Relaxed structures: MgMn2O8

Sheets with different numbers of (0001) layers were taken from layered MgMn2O8, stacked as in the bulk. Indices refer to the conventional cell of the ordered crystal (P-3m1). Each sheet stands free in vacuum, and its atoms and in-plane lattice relaxed.

MgMn2O8 (P-3m1), relaxed in r2SCAN+rVV10 (our DFT code):
{"group": "P-3m1", "cell": {"a": 5.574, "c": 5.322}, "sites": [["Mg", "1a", 0, 0, 0], ["Mn", "2d", "1/3", "2/3", 0.3129], ["O", "2d", "1/3", "2/3", 0.6073], ["O", "6i", 0.1763, 0.3525, 0.2164]]}

MgMn2O8 (P-3m1), relaxed in HSE06+D3 (VASP) (doubtful: it relaxed to a cell whose proportions differ from the given one's by over 8%):
{"group": "P-3m1", "cell": {"a": 5.512, "c": 6.188}, "sites": [["Mg", "1a", 0, 0, 0], ["Mn", "2d", "1/3", "2/3", 0.2774], ["O", "2d", "1/3", "2/3", 0.5289], ["O", "6i", 0.1762, 0.3523, 0.1924]]}

A sheet of MgMn2O8 (P-3m1), 1 layer, relaxed in r2SCAN+D3(BJ) (our DFT code):
11
Lattice="5.5046 0 0 -2.7523 4.7671 0 0 0 19.5821" pbc="T T F"
O 0 3.178 6.51
Mn 0 3.178 8.068
O 0 1.667 8.6
O -1.309 3.934 8.6
O 1.309 3.934 8.6
Mg 0 0 9.791
O 1.444 0.833 10.982
O 4.061 0.833 10.982
O 2.752 3.1 10.982
Mn 2.752 1.589 11.514
O 2.752 1.589 13.072

A sheet of MgMn2O8 (P-3m1), 1 layer, relaxed in rVV10 (our DFT code):
11
Lattice="5.5581 0 0 -2.7791 4.8135 0 0 0 19.5821" pbc="T T F"
O 0 3.209 6.459
Mn 0 3.209 8.044
O 0 1.674 8.585
O -1.329 3.977 8.585
O 1.329 3.977 8.585
Mg 0 0 9.791
O 1.45 0.837 10.997
O 4.108 0.837 10.997
O 2.779 3.14 10.997
Mn 2.779 1.604 11.538
O 2.779 1.604 13.123

A sheet of MgMn2O8 (P-3m1), 1 layer, relaxed in r2SCAN+rVV10 (our DFT code):
11
Lattice="5.4956 0 0 -2.7478 4.7593 0 0 0 19.5821" pbc="T T F"
O 0 3.173 6.507
Mn 0 3.173 8.065
O 0 1.661 8.596
O -1.309 3.929 8.596
O 1.309 3.929 8.596
Mg 0 0 9.791
O 1.439 0.831 10.986
O 4.057 0.831 10.986
O 2.748 3.098 10.986
Mn 2.748 1.586 11.517
O 2.748 1.586 13.075

A sheet of MgMn2O8 (P-3m1), 1 layer, relaxed in HSE06+D3 (VASP):
11
Lattice="5.479 0 0 -2.7395 4.745 0 0 0 19.5821" pbc="T T F"
O 0 3.163 6.494
Mn 0 3.163 8.045
O 0 1.662 8.576
O -1.3 3.914 8.576
O 1.3 3.914 8.576
Mg 0 0 9.791
O 1.439 0.831 11.006
O 4.04 0.831 11.006
O 2.74 3.083 11.006
Mn 2.74 1.582 11.537
O 2.74 1.582 13.088

A sheet of MgMn2O8 (P-3m1), 2 layers, relaxed in r2SCAN+D3(BJ) (our DFT code):
22
Lattice="5.5122 0 0 -2.7561 4.7737 0 0 0 25.1196" pbc="T T F"
O 0 3.182 6.401
Mn 0 3.182 7.96
O 0 1.67 8.488
O -1.31 3.939 8.488
O 1.31 3.939 8.488
Mg 0 0 9.675
O 1.448 0.836 10.861
O 4.064 0.836 10.861
O 2.756 3.102 10.861
Mn 2.756 1.591 11.388
O 0 3.182 12.166
O 2.756 1.591 12.954
Mn 0 3.182 13.732
O 0 1.672 14.259
O -1.308 3.938 14.259
O 1.308 3.938 14.259
Mg 0 0 15.444
O 1.446 0.835 16.631
O 4.066 0.835 16.631
O 2.756 3.104 16.631
Mn 2.756 1.591 17.16
O 2.756 1.591 18.718

A sheet of MgMn2O8 (P-3m1), 2 layers, relaxed in rVV10 (our DFT code):
22
Lattice="5.5734 0 0 -2.7867 4.8267 0 0 0 25.1196" pbc="T T F"
O 0 3.218 6.359
Mn 0 3.218 7.944
O 0 1.681 8.481
O -1.331 3.986 8.481
O 1.331 3.986 8.481
Mg 0 0 9.677
O 1.457 0.841 10.876
O 4.116 0.841 10.876
O 2.787 3.144 10.876
Mn 2.787 1.609 11.409
O 0 3.218 12.117
O 2.787 1.609 13.003
Mn 0 3.218 13.71
O 0 1.682 14.243
O -1.33 3.986 14.243
O 1.33 3.986 14.243
Mg 0 0 15.443
O 1.456 0.841 16.639
O 4.117 0.841 16.639
O 2.787 3.145 16.639
Mn 2.787 1.609 17.176
O 2.787 1.609 18.76

A sheet of MgMn2O8 (P-3m1), 2 layers, relaxed in r2SCAN+rVV10 (our DFT code):
22
Lattice="5.5186 0 0 -2.7593 4.7793 0 0 0 25.1196" pbc="T T F"
O 0 3.186 6.492
Mn 0 3.186 8.051
O 0 1.673 8.578
O -1.31 3.943 8.578
O 1.31 3.943 8.578
Mg 0 0 9.757
O 1.45 0.837 10.94
O 4.069 0.837 10.94
O 2.759 3.105 10.94
Mn 2.759 1.593 11.463
O 0 3.186 12.089
O 2.759 1.593 13.03
Mn 0 3.186 13.656
O 0 1.674 14.18
O -1.309 3.942 14.18
O 1.309 3.942 14.18
Mg 0 0 15.363
O 1.449 0.837 16.541
O 4.07 0.837 16.541
O 2.759 3.106 16.541
Mn 2.759 1.593 17.069
O 2.759 1.593 18.627

A sheet of MgMn2O8 (P-3m1), 2 layers, relaxed in HSE06+D3 (VASP):
22
Lattice="5.4857 0 0 -2.7429 4.7508 0 0 0 25.1196" pbc="T T F"
O 0 3.167 6.075
Mn 0 3.167 7.626
O 0 1.666 8.156
O -1.3 3.918 8.156
O 1.3 3.918 8.156
Mg 0 0 9.364
O 1.445 0.834 10.568
O 4.041 0.834 10.568
O 2.743 3.083 10.568
Mn 2.743 1.584 11.098
O 0 3.167 12.466
O 2.743 1.584 12.653
Mn 0 3.167 14.022
O 0 1.668 14.552
O -1.298 3.917 14.552
O 1.298 3.917 14.552
Mg 0 0 15.756
O 1.443 0.833 16.964
O 4.043 0.833 16.964
O 2.743 3.085 16.964
Mn 2.743 1.584 17.493
O 2.743 1.584 19.045

A sheet of MgMn2O8 (P-3m1), 3 layers, relaxed in r2SCAN+D3(BJ) (our DFT code):
33
Lattice="5.518 0 0 -2.759 4.7787 0 0 0 30.657" pbc="T T F"
O 0 3.186 6.32
Mn 0 3.186 7.878
O 0 1.673 8.407
O -1.31 3.942 8.407
O 1.31 3.942 8.407
Mg 0 0 9.591
O 1.451 0.838 10.775
O 4.067 0.838 10.775
O 2.759 3.104 10.775
Mn 2.759 1.593 11.302
O 0 3.186 12.059
O 2.759 1.593 12.868
Mn 0 3.186 13.625
O 0 1.675 14.15
O -1.309 3.941 14.15
O 1.309 3.941 14.15
Mg 0 0 15.329
O 1.45 0.837 16.507
O 4.068 0.837 16.507
O 2.759 3.104 16.507
Mn 2.759 1.593 17.032
O 0 3.186 17.789
O 2.759 1.593 18.598
Mn 0 3.186 19.355
O 0 1.675 19.882
O -1.308 3.941 19.882
O 1.308 3.941 19.882
Mg 0 0 21.066
O 1.449 0.837 22.25
O 4.069 0.837 22.25
O 2.759 3.106 22.25
Mn 2.759 1.593 22.779
O 2.759 1.593 24.337

A sheet of MgMn2O8 (P-3m1), 3 layers, relaxed in rVV10 (our DFT code):
33
Lattice="5.5814 0 0 -2.7907 4.8337 0 0 0 30.657" pbc="T T F"
O 0 3.222 6.277
Mn 0 3.222 7.862
O 0 1.685 8.399
O -1.331 3.991 8.399
O 1.331 3.991 8.399
Mg 0 0 9.593
O 1.461 0.843 10.788
O 4.121 0.843 10.788
O 2.791 3.147 10.788
Mn 2.791 1.611 11.321
O 0 3.222 12.014
O 2.791 1.611 12.914
Mn 0 3.222 13.608
O 0 1.686 14.139
O -1.331 3.991 14.139
O 1.331 3.991 14.139
Mg 0 0 15.329
O 1.46 0.843 16.519
O 4.121 0.843 16.519
O 2.791 3.148 16.519
Mn 2.791 1.611 17.049
O 0 3.222 17.743
O 2.791 1.611 18.643
Mn 0 3.222 19.336
O 0 1.687 19.869
O -1.33 3.99 19.869
O 1.33 3.99 19.869
Mg 0 0 21.064
O 1.46 0.843 22.258
O 4.122 0.843 22.258
O 2.791 3.148 22.258
Mn 2.791 1.611 22.795
O 2.791 1.611 24.38

A sheet of MgMn2O8 (P-3m1), 3 layers, relaxed in r2SCAN+rVV10 (our DFT code):
33
Lattice="5.5097 0 0 -2.7548 4.7715 0 0 0 30.657" pbc="T T F"
O 0 3.181 6.349
Mn 0 3.181 7.907
O 0 1.668 8.435
O -1.31 3.937 8.435
O 1.31 3.937 8.435
Mg 0 0 9.619
O 1.446 0.835 10.807
O 4.064 0.835 10.807
O 2.755 3.102 10.807
Mn 2.755 1.591 11.334
O 0 3.181 12.053
O 2.755 1.591 12.901
Mn 0 3.181 13.62
O 0 1.669 14.144
O -1.309 3.937 14.144
O 1.309 3.937 14.144
Mg 0 0 15.329
O 1.446 0.835 16.513
O 4.064 0.835 16.513
O 2.755 3.102 16.513
Mn 2.755 1.591 17.037
O 0 3.181 17.756
O 2.755 1.591 18.604
Mn 0 3.181 19.323
O 0 1.67 19.85
O -1.309 3.937 19.85
O 1.309 3.937 19.85
Mg 0 0 21.038
O 1.445 0.834 22.222
O 4.065 0.834 22.222
O 2.755 3.103 22.222
Mn 2.755 1.591 22.75
O 2.755 1.591 24.309
